Relaxed point defects in C3N2 (P21/c)

Each is one defect in a periodic cell, named by the atoms that it adds and removes. Nearby atoms may have rearranged, and its site needn't be the most stable one. Unless it was free, the lattice is the bulk crystal's, which may come from another functional.

One interstitial H atom (C48HN32, charge +1), loosely relaxed in r2SCAN+rVV10:
81
Lattice="-5.9851 5.9887 7.2145 5.9851 5.9887 -7.2145 -7.7379 5.9887 -7.2575" pbc="T T T"
C -3.794 13.452 -11.336
C -4.107 12.184 -10.781
C -3.055 11.452 -10.171
N 0.879 9.436 -9.925
N -2.2 10.843 -9.675
N 3.388 7.877 -8.329
N -3.446 13.91 -8.297
N -3.499 7.795 -8.229
N -6.531 12.372 -8.17
C -7.031 7.448 -7.93
C 0.081 7.403 -7.819
C -2.606 8.395 -7.793
C -6.789 13.403 -7.704
C -7.178 8.703 -7.283
C -0.25 8.654 -7.24
C -1.531 9.137 -7.237
C -7.107 14.664 -7.142
C -6.073 9.379 -6.715
C 0.806 9.401 -6.654
C -1.825 10.402 -6.664
C -6.048 15.453 -6.625
N 4.779 5.526 -6.226
N -2.031 5.577 -6.244
N -5.198 9.966 -6.226
N -2.043 11.433 -6.178
N -6.324 7.085 -4.863
N 0.452 7.041 -4.678
N -6.497 12.958 -4.697
N -9.516 8.493 -4.588
N -9.462 14.58 -4.49
N -2.512 8.601 -4.352
C -5.486 6.51 -4.3
C -3.064 13.476 -4.283
C 1.306 6.43 -4.182
C -5.627 12.341 -4.238
C -9.674 13.506 -4.107
C -2.824 7.534 -4.018
C -4.468 5.764 -3.651
C -4.539 11.625 -3.676
C -3.297 12.199 -3.713
C 2.358 5.693 -3.58
C -3.19 6.246 -3.55
C -9.98 12.208 -3.628
C -4.82 4.489 -3.135
C -4.791 10.358 -3.102
C -2.147 11.631 -3.116
C 2.04 4.422 -3.035
C -8.936 11.454 -3.035
C -2.173 5.462 -2.945
N -1.133 11.337 -2.651
N 1.777 3.386 -2.584
N -5.01 9.316 -2.641
N 1.736 9.493 -2.596
N -8.072 10.836 -2.565
N -1.339 4.82 -2.455
H -0.215 11.649 -1.994
N -5.611 12.38 -1.09
N -5.695 6.393 -0.959
N -2.594 7.816 -0.927
C -1.776 2.52 -0.589
C -8.554 8.515 -0.606
C -5.935 7.44 -0.517
C -1.723 8.395 -0.421
C -0.707 3.24 0.008
C -6.22 8.723 0.016
C -7.485 9.246 -0.024
C -0.658 9.142 0.142
C -7.778 10.524 0.517
C -0.974 4.504 0.585
C -5.156 9.458 0.601
C -0.964 10.429 0.655
N -1.186 5.553 1.033
N -11.171 10.129 0.997
N -4.316 4.01 1.057
N -4.276 10.045 1.081
N -5.457 7.056 2.491
N -8.829 8.541 2.499
C -4.554 6.47 2.924
C -3.511 5.718 3.526
C -3.874 4.468 4.09
N -5.345 6.438 5.983

One interstitial H atom (C48HN32, charge -1), loosely relaxed in r2SCAN+rVV10:
81
Lattice="-5.9851 5.9887 7.2145 5.9851 5.9887 -7.2145 -7.7379 5.9887 -7.2575" pbc="T T T"
C -3.806 13.514 -11.345
C -4.125 12.239 -10.819
C -3.07 11.479 -10.255
N 0.954 9.494 -9.831
N -2.204 10.853 -9.801
N -3.456 7.829 -8.364
N -6.585 12.484 -8.204
N -3.479 13.855 -8.207
N 3.217 7.828 -7.999
C -6.875 7.376 -7.875
C -2.597 8.453 -7.894
C 0.033 7.451 -7.841
C -6.829 13.531 -7.767
C -7.169 8.657 -7.353
C -0.267 8.717 -7.284
C -1.547 9.211 -7.318
C -7.129 14.807 -7.231
C -6.058 9.411 -6.907
C -1.847 10.492 -6.8
C 0.779 9.465 -6.689
N -5.108 9.981 -6.564
C -6.079 15.548 -6.634
N -2.067 11.557 -6.39
N -2.069 5.58 -6.225
N 4.787 5.607 -6.161
H -4.139 11.074 -5.066
N 0.424 7.114 -4.699
N -6.378 7.166 -4.712
N -9.532 8.567 -4.57
N -2.683 8.607 -4.633
N -6.332 13.152 -4.555
N -9.533 14.501 -4.631
C -5.438 12.463 -4.294
C 1.283 6.509 -4.204
C -5.519 6.55 -4.231
C -2.89 7.559 -4.179
C -9.773 13.455 -4.19
C -4.304 11.563 -4.075
C -2.787 13.542 -4.131
C -10.089 12.182 -3.653
C -4.469 5.796 -3.649
C 2.332 5.762 -3.613
C -3.191 6.29 -3.628
C -3.022 12.272 -3.641
C -4.681 10.47 -3.184
C -4.783 4.534 -3.092
C 2.022 4.481 -3.098
C -9.049 11.427 -3.054
C -2.14 5.545 -3.035
C -2.05 11.545 -2.974
N 1.778 3.428 -2.675
N 1.771 9.382 -2.689
N -1.286 4.937 -2.536
N -4.955 9.543 -2.548
N -8.21 10.802 -2.549
N -1.256 10.869 -2.437
N -5.688 6.487 -1.055
N -2.545 7.906 -1.085
N -12.565 12.325 -1.081
N -5.745 12.401 -1.1
C -5.934 7.511 -0.569
C -1.716 8.57 -0.618
C -1.819 2.425 -0.46
C -8.608 8.466 -0.486
C -0.702 3.172 -0.018
C -6.252 8.756 0.021
C -0.667 9.323 -0.033
C -7.546 9.212 0.085
C -0.951 4.46 0.518
C -0.98 10.58 0.536
C -5.191 9.514 0.574
C -7.846 10.493 0.608
N -4.366 4.099 1.029
N -1.144 5.515 0.96
N -4.32 10.117 1.05
N -11.2 10.167 1.062
N -5.528 7.098 2.498
N -8.65 8.638 2.652
C -4.677 6.468 2.972
C -3.632 5.709 3.557
C -3.957 4.438 4.091

One interstitial H atom (C48HN32, atomic moments summing to 0.6 μB), loosely relaxed in r2SCAN+rVV10:
81
Lattice="-5.9851 5.9887 7.2145 5.9851 5.9887 -7.2145 -7.7379 5.9887 -7.2575" pbc="T T T"
C -3.8 13.579 -11.416
C -4.101 12.303 -10.875
C -3.04 11.558 -10.3
N 0.834 9.448 -9.991
N -2.18 10.932 -9.837
N -3.395 7.888 -8.349
N -3.396 13.917 -8.348
N 3.377 7.963 -8.226
N -6.387 12.543 -8.191
C -6.778 7.409 -7.867
C -2.535 8.502 -7.868
C 0.088 7.486 -7.758
C -6.663 13.607 -7.823
C -7.047 8.685 -7.325
C -1.487 9.263 -7.289
C -7.01 14.882 -7.309
C -0.209 8.773 -7.248
C -5.96 9.411 -6.784
C -1.809 10.54 -6.771
C 0.851 9.532 -6.689
C -5.972 15.654 -6.73
N -2.071 11.589 -6.351
N -5.096 10.044 -6.335
N -2.019 5.543 -6.215
N 4.772 5.615 -6.247
N -8.447 11.551 -6.245
H -7.432 12.28 -5.343
N 0.428 7.121 -4.731
N -6.425 7.191 -4.684
N -9.543 8.632 -4.652
N -9.471 14.429 -4.676
N -2.632 8.57 -4.607
N -6.677 12.552 -4.592
C 1.301 6.526 -4.25
C -5.56 6.574 -4.217
C -2.898 7.536 -4.154
C -5.646 12.14 -4.212
C -9.832 13.447 -4.171
C -3.027 13.465 -4.233
C -4.514 5.799 -3.65
C 2.368 5.805 -3.66
C -3.229 6.267 -3.615
C -4.536 11.613 -3.621
C -10.209 12.198 -3.611
C -3.242 12.211 -3.647
C -4.855 4.516 -3.153
C 2.079 4.524 -3.123
C -2.161 11.541 -3.055
C -2.178 5.505 -3.04
C -4.755 10.372 -2.987
C -9.19 11.439 -2.978
N 1.676 9.375 -2.771
N 1.844 3.477 -2.682
N -1.311 4.905 -2.556
N -1.279 10.965 -2.557
N -4.927 9.331 -2.496
N -8.323 10.84 -2.491
N -2.423 7.844 -1.068
N -12.534 12.343 -1.078
N -5.621 6.416 -0.971
N -5.69 12.41 -0.955
C -1.694 2.538 -0.574
C -8.516 8.498 -0.608
C -1.597 8.532 -0.63
C -5.872 7.459 -0.53
C -0.569 9.337 -0.077
C -0.579 3.223 -0.046
C -6.181 8.73 0.016
C -7.457 9.221 -0.001
C -0.74 4.508 0.528
C -0.928 10.589 0.482
C -5.118 9.468 0.597
C -7.762 10.49 0.552
N -4.259 4.16 0.972
N -11.108 10.285 0.98
N -4.244 10.063 1.075
N -5.637 7.154 2.515
N -8.852 8.523 2.493
C -4.786 6.512 2.974
C -3.752 5.738 3.557
C -4.076 4.452 4.052
